Relaxed structures from a DFT study of a Si vacancy near the interface of pseudomorphic Si0.5Ge0.5 on Si(001)

They can include metastable forms and reference structures, such as a clean host or a free molecule. Learned potentials proposed many of the starting structures, and made any amorphous part.

A periodic cell (Ge60Si179, charge -2), relaxed in r2SCAN:
239
Lattice="12.174 0 0 0 12.174 0 0 0 33.1968" pbc="T T T"
Ge 7.92 0.604 0.713
Si 11.604 1.828 0.701
Si 6.686 4.274 0.696
Ge 10.358 5.479 0.696
Ge 1.845 6.68 0.743
Si 5.477 7.971 0.711
Ge 9.129 9.167 0.726
Ge 0.638 10.321 0.726
Si 4.279 11.58 0.747
Si 3.058 3.035 0.757
Ge 0.047 0.035 2.141
Si 3.673 1.22 2.137
Ge 7.272 2.464 2.135
Ge 11.02 3.639 2.132
Si 2.439 4.834 2.146
Ge 6.094 6.12 2.082
Si 4.911 9.774 2.121
Si 8.5 10.973 2.149
Ge 9.806 7.327 2.161
Si 1.247 8.511 2.154
Si 1.889 0.63 3.548
Si 5.467 1.805 3.544
Ge 4.256 5.497 3.542
Ge 3.078 9.167 3.54
Si 6.703 10.377 3.536
Ge 10.338 11.572 3.534
Ge 9.149 3.055 3.553
Si 0.655 4.271 3.557
Ge 7.919 6.74 3.559
Si 11.659 7.892 3.553
Si 6.111 0.015 4.929
Si 0.061 6.08 4.93
Si 3.682 7.338 4.946
Si 7.309 8.581 4.925
Ge 11.018 9.721 4.935
Si 2.502 11.025 4.942
Ge 9.753 1.226 5.023
Ge 1.261 2.444 4.985
Ge 4.896 3.633 4.976
Ge 8.528 4.887 5
Ge 5.506 7.949 6.344
Ge 9.144 9.111 6.349
Si 4.307 11.622 6.321
Si 7.878 0.638 6.363
Si 11.606 1.833 6.408
Si 3.082 3.069 6.411
Si 6.718 4.234 6.391
Ge 10.429 5.49 6.385
Ge 1.888 6.675 6.359
Ge 0.676 10.439 6.36
Si 0.047 0.057 7.816
Ge 3.726 1.24 7.804
Si 7.309 2.436 7.763
Si 11.024 3.637 7.769
Si 2.525 4.863 7.801
Ge 6.11 6.077 7.777
Si 9.749 7.303 7.78
Ge 1.24 8.551 7.769
Ge 4.917 9.838 7.778
Ge 8.58 11.008 7.757
Ge 9.166 3.043 9.138
Si 7.948 6.719 9.136
Si 1.869 0.639 9.187
Si 5.553 1.905 9.231
Ge 0.679 4.249 9.187
Si 4.317 5.439 9.22
Ge 11.558 7.921 9.203
Ge 3.074 9.184 9.213
Si 10.414 11.568 9.163
Ge 6.76 10.47 9.26
Ge 9.779 1.183 10.595
Si 1.344 2.432 10.603
Ge 8.49 4.907 10.551
Si 0.051 6.086 10.579
Ge 3.684 7.28 10.598
Ge 7.337 8.521 10.58
Si 10.95 9.772 10.575
Si 2.47 11.036 10.577
Si 4.987 3.681 10.659
Ge 6.265 0.202 10.755
Ge 10.386 5.467 11.94
Ge 11.661 1.843 11.969
Si 3.138 3.066 11.988
Si 1.836 6.638 11.973
Si 5.507 7.896 11.981
Si 9.148 9.192 11.973
Ge 0.63 10.39 11.953
Ge 4.295 11.665 11.994
Ge 6.87 4.069 12.189
Si 8.106 0.863 12.281
Ge 1.219 8.483 13.341
Ge 4.918 9.747 13.347
Si 0.04 0.012 13.394
Si 3.837 1.334 13.418
Ge 10.656 3.539 13.402
Si 2.357 4.818 13.369
Ge 6.031 6.052 13.374
Ge 9.667 7.314 13.354
Si 8.612 11.009 13.354
Si 8.278 2.707 14.129
Ge 1.921 0.653 14.729
Si 0.463 4.205 14.689
Ge 5.797 1.945 14.788
Si 4.173 5.426 14.778
Si 7.86 6.632 14.781
Ge 11.521 7.928 14.784
Ge 3.072 9.08 14.781
Ge 6.767 10.408 14.771
Si 10.394 11.562 14.774
Ge 9.541 1.306 15.944
Si 8.38 4.646 15.919
Ge 12.117 6.014 16.147
Si 6.072 0.024 16.199
Ge 1.15 2.459 16.155
Si 4.825 3.645 16.173
Si 3.624 7.23 16.173
Ge 7.301 8.486 16.165
Si 10.94 9.767 16.172
Ge 2.435 10.953 16.184
Si 11.416 1.817 17.443
Si 10.184 5.349 17.398
Si 7.898 0.569 17.54
Si 3.014 3.047 17.536
Si 6.66 4.271 17.496
Si 1.792 6.667 17.537
Si 5.433 7.88 17.54
Si 9.136 9.121 17.548
Si 0.566 10.343 17.547
Si 4.274 11.559 17.558
Si 12.097 0.02 18.849
Si 10.885 3.626 18.849
Si 9.699 7.222 18.821
Si 3.621 1.215 18.894
Si 7.268 2.425 18.861
Si 2.406 4.857 18.909
Si 6.066 6.068 18.899
Si 1.182 8.501 18.889
Si 4.842 9.714 18.902
Si 8.498 10.934 18.911
Si 1.769 0.607 20.223
Si 5.454 1.824 20.248
Si 9.084 3.026 20.244
Si 0.549 4.243 20.225
Si 7.893 6.684 20.246
Si 11.517 7.86 20.218
Si 4.237 5.466 20.263
Si 3.009 9.114 20.256
Si 6.672 10.321 20.264
Si 10.32 11.551 20.26
Si 9.706 1.208 21.616
Si 1.177 2.427 21.6
Si 4.846 3.641 21.623
Si 8.497 4.857 21.612
Si 12.143 6.064 21.608
Si 3.628 7.293 21.622
Si 7.287 8.502 21.624
Si 10.928 9.704 21.593
Si 2.392 10.954 21.598
Si 6.059 12.164 21.608
Si 7.885 0.597 22.98
Si 11.535 1.817 22.976
Si 3.01 3.034 22.969
Si 6.675 4.254 22.983
Si 10.322 5.466 22.98
Si 1.798 6.68 22.975
Si 5.458 7.899 22.983
Si 9.113 9.118 22.981
Si 0.577 10.326 22.965
Si 4.227 11.559 22.964
Si 3.628 1.211 24.334
Si 7.287 2.427 24.344
Si 10.938 3.644 24.346
Si 2.414 4.859 24.341
Si 9.724 7.294 24.347
Si 1.198 8.511 24.339
Si 4.849 9.736 24.334
Si 8.504 10.948 24.343
Si 12.149 12.16 24.333
Si 6.07 6.078 24.351
Si 1.805 0.601 25.699
Si 5.458 1.819 25.701
Si 9.115 3.035 25.711
Si 0.592 4.257 25.71
Si 4.242 5.468 25.708
Si 7.9 6.688 25.713
Si 11.55 7.908 25.711
Si 3.027 9.123 25.7
Si 6.676 10.341 25.703
Si 10.33 11.559 25.709
Si 9.731 1.213 27.078
Si 1.208 2.431 27.069
Si 4.861 3.645 27.073
Si 8.514 4.862 27.078
Si 12.165 6.086 27.078
Si 3.64 7.3 27.067
Si 7.293 8.518 27.072
Si 10.946 9.738 27.077
Si 2.425 10.954 27.064
Si 6.075 12.17 27.067
Si 7.901 0.606 28.436
Si 11.563 1.825 28.44
Si 3.037 3.041 28.436
Si 6.689 4.253 28.441
Si 10.341 5.475 28.442
Si 1.821 6.698 28.44
Si 5.468 7.904 28.431
Si 9.119 9.131 28.441
Si 0.606 10.351 28.434
Si 4.252 11.563 28.431
Si 0.013 0.005 29.805
Si 3.651 1.217 29.801
Si 7.3 2.428 29.81
Si 10.962 3.652 29.808
Si 2.441 4.874 29.803
Si 6.081 6.082 29.802
Si 9.731 7.304 29.804
Si 1.219 8.532 29.802
Si 4.868 9.735 29.79
Si 8.519 10.962 29.806
Si 1.84 0.61 31.182
Si 5.468 1.829 31.175
Si 9.135 3.039 31.168
Si 0.624 4.259 31.168
Si 4.263 5.481 31.18
Si 7.903 6.697 31.168
Si 11.565 7.921 31.157
Si 3.052 9.136 31.167
Si 6.687 10.35 31.161
Si 10.359 11.575 31.159
Si 9.779 1.226 32.535
Si 8.498 4.86 32.522
Si 0.017 6.097 32.505
Si 3.678 7.323 32.537
Si 7.289 8.527 32.528
Si 10.966 9.752 32.514
Si 2.482 10.963 32.544
Si 6.066 12.169 32.528
Si 1.249 2.443 32.55
Si 4.858 3.653 32.553

A periodic cell (Ge60Si179, charge -1, net moment 1 μB), relaxed in r2SCAN:
239
Lattice="12.174 0 0 0 12.174 0 0 0 33.1968" pbc="T T T"
Ge 7.912 0.584 0.705
Si 11.59 1.809 0.686
Si 3.047 3.008 0.734
Si 6.679 4.253 0.68
Ge 10.352 5.458 0.68
Ge 1.84 6.661 0.723
Si 5.475 7.948 0.694
Ge 9.124 9.149 0.718
Ge 0.63 10.299 0.715
Si 4.271 11.56 0.735
Ge 0.023 0.011 2.12
Si 3.655 1.196 2.117
Ge 7.253 2.441 2.119
Ge 11.004 3.615 2.116
Si 2.419 4.801 2.111
Ge 6.081 6.092 2.062
Ge 9.792 7.298 2.143
Si 1.231 8.481 2.135
Si 4.904 9.745 2.096
Si 8.486 10.948 2.139
Si 1.862 0.606 3.516
Si 5.447 1.773 3.523
Ge 9.131 3.025 3.53
Si 0.642 4.246 3.53
Ge 4.234 5.442 3.498
Ge 7.905 6.704 3.536
Si 11.644 7.851 3.533
Ge 3.073 9.124 3.502
Si 6.687 10.342 3.518
Ge 10.324 11.537 3.52
Si 0.032 6.036 4.913
Si 3.644 7.268 4.888
Si 7.286 8.536 4.898
Ge 10.995 9.671 4.912
Si 2.482 10.986 4.878
Si 6.088 12.154 4.902
Ge 9.734 1.196 4.996
Ge 1.248 2.423 4.955
Ge 4.868 3.594 4.954
Ge 8.5 4.848 4.979
Si 7.859 0.594 6.328
Ge 1.864 6.625 6.329
Ge 5.465 7.85 6.268
Ge 9.122 9.048 6.325
Ge 0.679 10.375 6.301
Si 4.261 11.591 6.266
Si 11.591 1.815 6.366
Si 3.059 3.034 6.399
Si 6.69 4.187 6.366
Ge 10.397 5.435 6.369
Ge 4.799 9.728 7.63
Si 0.081 0.021 7.705
Si 7.282 2.385 7.733
Ge 1.206 8.493 7.737
Ge 8.555 10.954 7.706
Ge 3.71 1.195 7.784
Si 10.982 3.586 7.768
Si 2.487 4.829 7.789
Ge 6.071 6.017 7.754
Si 9.709 7.231 7.771
Ge 6.641 10.293 9.045
Si 10.472 11.522 9.018
Ge 9.115 2.974 9.143
Si 7.915 6.595 9.129
Si 1.839 0.611 9.154
Si 5.545 1.841 9.207
Ge 0.627 4.23 9.175
Si 4.281 5.394 9.207
Ge 11.526 7.864 9.174
Ge 3.029 9.133 9.184
Ge 9.784 1.052 10.502
Ge 7.287 8.45 10.472
Si 10.939 9.762 10.475
Si 2.411 10.997 10.54
Si 1.274 2.406 10.569
Si 4.946 3.625 10.636
Ge 8.403 4.79 10.613
Si 0.007 6.061 10.59
Ge 3.67 7.252 10.595
Ge 6.163 12.12 10.554
Si 8.237 11.885 11.748
Si 9 9.492 11.754
Ge 11.582 1.831 11.944
Si 3.068 3.051 11.947
Ge 10.273 5.584 11.95
Ge 0.562 10.399 11.928
Ge 4.24 11.605 11.944
Si 1.807 6.647 11.975
Si 5.522 7.866 11.969
Ge 6.766 3.856 12.251
Si 3.7 1.283 13.347
Ge 6.068 5.987 13.339
Ge 9.592 7.581 13.291
Ge 1.228 8.527 13.333
Ge 4.979 9.765 13.338
Si 12.148 0.031 13.398
Ge 10.811 3.65 13.393
Si 2.395 4.838 13.359
Si 8.293 0.224 13.975
Ge 1.854 0.645 14.733
Ge 5.556 1.881 14.745
Si 8.95 2.753 14.693
Si 0.549 4.27 14.731
Si 7.87 6.706 14.736
Si 4.202 5.475 14.768
Ge 11.498 8.023 14.758
Ge 3.108 9.123 14.774
Ge 6.768 10.609 14.812
Si 10.372 11.726 14.861
Si 8.462 4.771 16.011
Si 4.864 3.696 16.148
Ge 12.133 6.103 16.135
Ge 7.327 8.582 16.136
Ge 1.222 2.499 16.184
Si 3.646 7.276 16.168
Si 10.907 9.845 16.174
Ge 2.45 10.983 16.199
Si 6.003 0.099 16.298
Ge 9.864 1.328 16.37
Si 6.687 4.306 17.499
Si 10.269 5.421 17.467
Si 1.815 6.728 17.539
Si 5.452 7.956 17.521
Si 7.9 0.64 17.596
Si 3.078 3.095 17.554
Si 9.142 9.166 17.567
Si 0.568 10.391 17.55
Si 11.67 1.906 17.723
Si 4.233 11.621 17.65
Si 7.296 2.491 18.91
Si 2.432 4.912 18.912
Si 6.092 6.13 18.881
Si 9.726 7.283 18.86
Si 1.195 8.551 18.898
Si 4.851 9.753 18.932
Si 8.507 10.979 18.937
Si 0.028 0.014 18.977
Si 3.626 1.28 18.962
Si 10.959 3.732 18.968
Si 11.548 7.908 20.249
Si 1.832 0.637 20.335
Si 5.48 1.872 20.287
Si 9.12 3.079 20.288
Si 0.618 4.325 20.306
Si 4.268 5.515 20.26
Si 7.91 6.721 20.258
Si 3.021 9.149 20.28
Si 6.684 10.358 20.29
Si 10.339 11.588 20.293
Si 6.082 0.026 21.635
Si 9.729 1.245 21.645
Si 4.865 3.693 21.642
Si 8.515 4.904 21.641
Si 3.646 7.325 21.638
Si 7.304 8.534 21.641
Si 10.946 9.741 21.624
Si 1.199 2.474 21.657
Si 0.005 6.132 21.664
Si 2.443 10.971 21.662
Si 7.907 0.625 23.002
Si 11.552 1.852 23.011
Si 3.039 3.072 23.003
Si 6.693 4.288 23.005
Si 10.344 5.503 23.004
Si 1.832 6.724 23.017
Si 5.476 7.927 22.999
Si 9.13 9.141 23.002
Si 0.599 10.356 22.995
Si 4.27 11.581 23.011
Si 12.166 0.013 24.356
Si 3.65 1.238 24.358
Si 7.3 2.453 24.36
Si 10.947 3.675 24.37
Si 2.431 4.889 24.37
Si 6.082 6.106 24.369
Si 9.737 7.321 24.37
Si 1.219 8.545 24.372
Si 4.877 9.752 24.365
Si 8.521 10.97 24.36
Si 1.823 0.621 25.714
Si 5.477 1.838 25.72
Si 9.125 3.054 25.727
Si 0.604 4.276 25.727
Si 4.259 5.489 25.728
Si 7.913 6.706 25.729
Si 11.566 7.925 25.729
Si 3.048 9.147 25.725
Si 6.701 10.354 25.725
Si 10.345 11.575 25.723
Si 6.087 0.008 27.079
Si 9.738 1.226 27.086
Si 1.216 2.445 27.08
Si 4.87 3.659 27.086
Si 8.518 4.875 27.089
Si -0.001 6.099 27.091
Si 3.649 7.315 27.083
Si 7.306 8.529 27.089
Si 10.955 9.75 27.088
Si 2.437 10.972 27.079
Si 7.91 0.61 28.443
Si 11.569 1.829 28.444
Si 3.045 3.047 28.442
Si 6.696 4.259 28.45
Si 10.348 5.479 28.448
Si 1.828 6.704 28.448
Si 5.477 7.911 28.441
Si 0.614 10.357 28.439
Si 4.263 11.571 28.441
Si 9.13 9.135 28.451
Si 0.012 0.003 29.805
Si 3.652 1.219 29.804
Si 7.301 2.428 29.811
Si 10.962 3.65 29.807
Si 2.441 4.874 29.804
Si 6.083 6.084 29.805
Si 9.735 7.303 29.807
Si 1.22 8.534 29.804
Si 4.87 9.737 29.793
Si 8.521 10.962 29.809
Si 1.839 0.599 31.176
Si 5.47 1.822 31.173
Si 9.134 3.031 31.163
Si 0.623 4.249 31.162
Si 4.263 5.474 31.176
Si 7.906 6.69 31.166
Si 11.566 7.914 31.155
Si 3.053 9.13 31.163
Si 6.689 10.343 31.16
Si 10.358 11.568 31.158
Si 9.767 1.215 32.527
Si 1.237 2.425 32.536
Si 4.851 3.641 32.543
Si 8.493 4.846 32.512
Si 0.011 6.084 32.494
Si 3.674 7.312 32.526
Si 7.287 8.515 32.52
Si 10.959 9.74 32.508
Si 2.474 10.95 32.538
Si 6.06 12.158 32.523

A periodic cell (Ge60Si179, charge -1, net moment 1 μB), relaxed in r2SCAN:
239
Lattice="12.174 0 0 0 12.174 0 0 0 33.1968" pbc="T T T"
Ge 7.91 0.6 0.707
Si 11.59 1.822 0.691
Si 3.045 3.025 0.745
Si 6.673 4.268 0.688
Ge 10.344 5.475 0.682
Ge 1.833 6.673 0.727
Si 5.466 7.966 0.702
Ge 9.117 9.165 0.715
Ge 0.627 10.315 0.711
Si 4.269 11.574 0.738
Ge 0.026 0.024 2.125
Si 3.655 1.209 2.124
Ge 7.253 2.457 2.125
Ge 10.997 3.633 2.114
Si 2.416 4.822 2.125
Ge 6.074 6.112 2.07
Ge 9.785 7.321 2.143
Si 1.229 8.501 2.132
Si 4.894 9.764 2.108
Si 8.484 10.965 2.14
Si 1.866 0.615 3.526
Si 5.445 1.796 3.531
Ge 9.13 3.047 3.538
Si 0.628 4.266 3.533
Ge 4.228 5.481 3.517
Ge 7.9 6.732 3.54
Si 11.637 7.887 3.527
Ge 3.056 9.151 3.517
Si 6.684 10.368 3.521
Ge 10.322 11.559 3.523
Si 6.08 0.001 4.913
Ge 1.228 2.432 4.947
Si 0.029 6.077 4.899
Si 3.646 7.315 4.917
Si 7.287 8.568 4.906
Ge 10.997 9.704 4.921
Si 2.466 11.001 4.915
Ge 9.728 1.214 5.004
Ge 4.865 3.624 4.956
Ge 8.503 4.879 4.98
Si 7.851 0.621 6.337
Ge 1.844 6.672 6.332
Ge 5.474 7.919 6.299
Ge 9.124 9.088 6.331
Si 4.262 11.598 6.288
Si 11.586 1.818 6.381
Si 3.035 3.062 6.373
Si 6.69 4.226 6.364
Ge 10.406 5.486 6.359
Ge 0.651 10.416 6.353
Ge 3.652 1.219 7.747
Si 7.27 2.42 7.725
Si 11.01 3.631 7.728
Ge 4.86 9.791 7.721
Ge 8.552 10.985 7.726
Si 0.014 0.042 7.795
Si 2.47 4.858 7.759
Ge 6.084 6.068 7.753
Si 9.72 7.281 7.774
Ge 1.206 8.529 7.774
Si 5.475 1.872 9.14
Ge 9.15 3.034 9.071
Si 7.918 6.691 9.132
Si 10.382 11.553 9.137
Si 1.822 0.63 9.18
Ge 0.642 4.24 9.176
Si 4.258 5.445 9.153
Ge 11.519 7.902 9.211
Ge 3.049 9.164 9.209
Ge 6.711 10.388 9.171
Ge 9.716 1.181 10.539
Si 4.889 3.662 10.535
Ge 8.438 4.843 10.524
Ge 6.176 0.113 10.592
Si 1.278 2.423 10.606
Si 0.008 6.059 10.59
Ge 3.666 7.253 10.592
Ge 7.317 8.502 10.572
Si 10.917 9.773 10.568
Si 2.438 11.025 10.565
Ge 10.302 5.475 11.942
Ge 0.603 10.388 11.945
Ge 11.574 1.828 11.969
Si 3.109 3.047 11.959
Ge 6.781 3.827 12.034
Si 1.812 6.623 11.972
Si 5.52 7.805 11.98
Si 9.103 9.261 11.972
Ge 4.288 11.624 11.964
Si 7.898 0.935 12.062
Ge 6.079 5.895 13.344
Ge 9.65 7.362 13.349
Ge 1.219 8.487 13.334
Ge 4.935 9.7 13.328
Si 8.551 11.149 13.305
Si 0.054 0.029 13.388
Si 3.905 1.337 13.378
Ge 10.691 3.581 13.428
Si 2.369 4.807 13.364
Ge 1.971 0.669 14.714
Si 8.666 2.884 14.746
Si 0.496 4.223 14.726
Si 10.382 11.595 14.739
Ge 5.899 1.994 14.784
Si 4.195 5.417 14.773
Si 7.864 6.626 14.764
Ge 11.521 7.945 14.779
Ge 3.084 9.081 14.772
Ge 6.774 10.419 14.75
Si 8.459 4.807 16.131
Si 6.12 0.042 16.187
Ge 9.683 1.225 16.152
Ge 1.211 2.466 16.165
Si 4.877 3.666 16.185
Ge 12.151 6.051 16.162
Si 3.656 7.237 16.164
Ge 7.314 8.493 16.151
Si 10.939 9.796 16.157
Ge 2.467 10.965 16.173
Si 11.541 1.831 17.547
Si 10.289 5.423 17.519
Si 1.835 6.684 17.543
Si 5.453 7.9 17.541
Si 9.152 9.13 17.544
Si 0.586 10.361 17.533
Si 7.903 0.562 17.601
Si 3.067 3.056 17.554
Si 6.667 4.301 17.567
Si 4.304 11.59 17.552
Si 12.157 0.003 18.904
Si 3.653 1.224 18.913
Si 7.292 2.44 18.901
Si 10.939 3.645 18.913
Si 2.44 4.872 18.918
Si 6.079 6.109 18.937
Si 9.736 7.281 18.883
Si 1.209 8.523 18.886
Si 4.87 9.738 18.899
Si 8.522 10.922 18.942
Si 1.817 0.61 20.263
Si 5.476 1.833 20.277
Si 9.115 3.037 20.275
Si 0.603 4.26 20.265
Si 4.255 5.486 20.288
Si 7.917 6.706 20.276
Si 11.562 7.896 20.252
Si 3.034 9.137 20.256
Si 6.688 10.326 20.284
Si 10.347 11.556 20.283
Si 9.731 1.213 21.636
Si 1.21 2.434 21.628
Si 4.866 3.655 21.642
Si 8.518 4.871 21.632
Si 12.172 6.085 21.631
Si 3.642 7.316 21.634
Si 10.958 9.723 21.628
Si 2.427 10.957 21.626
Si 6.082 12.17 21.629
Si 7.304 8.516 21.651
Si 7.906 0.603 22.996
Si 11.559 1.826 22.993
Si 3.035 3.043 22.994
Si 6.694 4.263 22.998
Si 10.346 5.478 22.993
Si 1.821 6.699 22.996
Si 5.471 7.91 23
Si 9.133 9.129 23
Si 0.605 10.341 22.991
Si 4.254 11.565 22.989
Si 3.647 1.217 24.353
Si 7.303 2.433 24.356
Si 10.954 3.652 24.357
Si 2.43 4.87 24.355
Si 6.081 6.085 24.362
Si 9.738 7.301 24.36
Si 1.213 8.522 24.36
Si 4.866 9.741 24.355
Si 8.521 10.955 24.36
Si 12.168 12.171 24.352
Si 1.821 0.61 25.714
Si 5.475 1.825 25.714
Si 9.129 3.041 25.718
Si 0.605 4.265 25.719
Si 4.256 5.474 25.72
Si 7.911 6.693 25.721
Si 11.562 7.914 25.723
Si 3.041 9.131 25.716
Si 6.692 10.345 25.717
Si 10.345 11.566 25.721
Si 6.084 -0.001 27.076
Si 9.739 1.218 27.084
Si 1.216 2.438 27.078
Si 4.869 3.648 27.08
Si 8.52 4.865 27.082
Si 12.172 6.089 27.085
Si 3.647 7.303 27.077
Si 7.301 8.52 27.08
Si 10.953 9.741 27.085
Si 2.433 10.959 27.075
Si 7.907 0.609 28.441
Si 11.568 1.829 28.443
Si 3.043 3.045 28.441
Si 6.694 4.255 28.445
Si 10.345 5.477 28.445
Si 1.825 6.7 28.445
Si 5.474 7.906 28.436
Si 9.124 9.133 28.445
Si 0.61 10.354 28.438
Si 4.258 11.566 28.437
Si 0.011 0.005 29.804
Si 3.651 1.218 29.802
Si 7.299 2.428 29.811
Si 10.96 3.652 29.808
Si 2.44 4.874 29.804
Si 6.08 6.081 29.802
Si 9.73 7.303 29.804
Si 1.218 8.532 29.802
Si 4.868 9.735 29.791
Si 8.518 10.962 29.807
Si 1.837 0.608 31.177
Si 5.466 1.828 31.174
Si 9.131 3.038 31.165
Si 0.62 4.256 31.164
Si 4.261 5.479 31.177
Si 7.899 6.696 31.165
Si 11.56 7.92 31.153
Si 3.05 9.134 31.163
Si 6.684 10.35 31.158
Si 10.355 11.575 31.156
Si 9.768 1.223 32.529
Si 1.237 2.437 32.542
Si 4.848 3.648 32.548
Si 8.486 4.856 32.515
Si 0.006 6.092 32.495
Si 3.67 7.319 32.53
Si 7.279 8.524 32.521
Si 10.956 9.748 32.506
Si 2.474 10.959 32.536
Si 6.059 12.165 32.524
